Relaxed crystal structures

NaNbTe2 (P63/mmc), relaxed in r2SCAN+rVV10:
{"group": "P6_3/mmc", "cell": {"a": 3.797, "c": 16.088}, "sites": [["Na", "2a", 0, 0, 0], ["Nb", "2d", "2/3", "1/3", 0.25], ["Te", "4f", "1/3", "2/3", 0.14]]}

CdBe4Te5 (P-4m2), relaxed in r2SCAN+rVV10:
{"group": "P-4m2", "cell": {"a": 4.087, "c": 29.586}, "sites": [["Te", "1a", 0, 0, 0], ["Cd", "2g", 0, 0.5, 0.0629], ["Te", "2f", 0.5, 0.5, 0.1266], ["Be", "2g", 0, 0.5, 0.8276], ["Te", "2e", 0, 0, 0.2194], ["Be", "2g", 0, 0.5, 0.2662], ["Te", "2f", 0.5, 0.5, 0.313], ["Be", "2g", 0, 0.5, 0.6403], ["Te", "2e", 0, 0, 0.4065], ["Be", "2g", 0, 0.5, 0.4532], ["Te", "1c", 0.5, 0.5, 0.5]]}

Cd2ZnBe7Te10 (P-4m2), relaxed in r2SCAN+rVV10:
{"group": "P-4m2", "cell": {"a": 4.111, "c": 29.897}, "sites": [["Zn", "1a", 0, 0, 0], ["Te", "2g", 0, 0.5, 0.0531], ["Cd", "2f", 0.5, 0.5, 0.1154], ["Te", "2g", 0, 0.5, 0.8219], ["Be", "2e", 0, 0, 0.2232], ["Te", "2g", 0, 0.5, 0.2695], ["Be", "2f", 0.5, 0.5, 0.3157], ["Te", "2g", 0, 0.5, 0.6383], ["Be", "2e", 0, 0, 0.4078], ["Te", "2g", 0, 0.5, 0.4539], ["Be", "1c", 0.5, 0.5, 0.5]]}

CdBe4Te5 (P-4m2), relaxed in r2SCAN+rVV10:
{"group": "P-4m2", "cell": {"a": 4.086, "c": 59.161}, "sites": [["Be", "1a", 0, 0, 0], ["Te", "2g", 0, 0.5, 0.023], ["Cd", "2f", 0.5, 0.5, 0.0548], ["Te", "2g", 0, 0.5, 0.9134], ["Be", "2e", 0, 0, 0.1097], ["Te", "2g", 0, 0.5, 0.1327], ["Cd", "2f", 0.5, 0.5, 0.1645], ["Te", "2g", 0, 0.5, 0.8037], ["Be", "2e", 0, 0, 0.2192], ["Te", "2g", 0, 0.5, 0.2427], ["Be", "2f", 0.5, 0.5, 0.2661], ["Te", "2g", 0, 0.5, 0.7105], ["Be", "2e", 0, 0, 0.3129], ["Te", "2g", 0, 0.5, 0.3363], ["Be", "2f", 0.5, 0.5, 0.3597], ["Te", "2g", 0, 0.5, 0.6169], ["Be", "2e", 0, 0, 0.4064], ["Te", "2g", 0, 0.5, 0.4298], ["Be", "2f", 0.5, 0.5, 0.4532], ["Te", "2g", 0, 0.5, 0.5234], ["Be", "1d", 0, 0, 0.5]]}

HgZn2Be7Te10 (P-4m2), relaxed in r2SCAN+rVV10:
{"group": "P-4m2", "cell": {"a": 4.094, "c": 29.511}, "sites": [["Hg", "1a", 0, 0, 0], ["Te", "2g", 0, 0.5, 0.0638], ["Zn", "2f", 0.5, 0.5, 0.1176], ["Te", "2g", 0, 0.5, 0.8276], ["Be", "2e", 0, 0, 0.2188], ["Te", "2g", 0, 0.5, 0.2657], ["Be", "2f", 0.5, 0.5, 0.3126], ["Te", "2g", 0, 0.5, 0.6406], ["Be", "2e", 0, 0, 0.4063], ["Te", "2g", 0, 0.5, 0.4531], ["Be", "1c", 0.5, 0.5, 0.5]]}

HgZn2Be7Te10 (C2), relaxed in r2SCAN+rVV10:
{"group": "C2", "cell": {"a": 12.99, "b": 5.83, "c": 13.026, "beta": 89.84}, "sites": [["Hg", "2a", 0, -0.0033, 0], ["Be", "4c", 0.7998, 0.4988, 0.1013], ["Be", "4c", 0.6015, 0.0003, 0.2038], ["Be", "4c", 0.4011, 0.5016, 0.3], ["Zn", "4c", 0.2009, -0.0003, 0.3962], ["Be", "2b", 0, 0.4994, 0.5], ["Te", "4c", 0.1638, 0.7212, 0.0566], ["Te", "4c", 0.9482, 0.2754, 0.1639], ["Te", "4c", 0.7526, 0.7645, 0.243], ["Te", "4c", 0.5443, 0.2407, 0.3483], ["Te", "4c", 0.358, 0.7467, 0.4477]]}

HgZn2Be7Te10 (C2), relaxed in r2SCAN+rVV10:
{"group": "C2", "cell": {"a": 5.839, "b": 29.077, "c": 5.816, "beta": 90.01}, "sites": [["Hg", "2a", 0, -0.0003, 0], ["Be", "2b", 0, 0.5, 0.5], ["Zn", "2a", 0, 0.6032, 0], ["Be", "2b", 0, 0.1053, 0.5], ["Zn", "2b", 0, 0.8963, 0.5], ["Be", "2a", 0, 0.3947, 0], ["Be", "2a", 0, 0.2037, 0], ["Be", "2b", 0, 0.7012, 0.5], ["Be", "2a", 0, 0.7969, 0], ["Be", "2b", 0, 0.2977, 0.5], ["Te", "4c", 0.2582, 0.0542, 0.2885], ["Te", "4c", 0.2879, 0.9456, 0.741], ["Te", "4c", 0.2359, 0.1554, 0.7451], ["Te", "4c", 0.2567, 0.8444, 0.236], ["Te", "4c", 0.254, 0.2499, 0.2522]]}
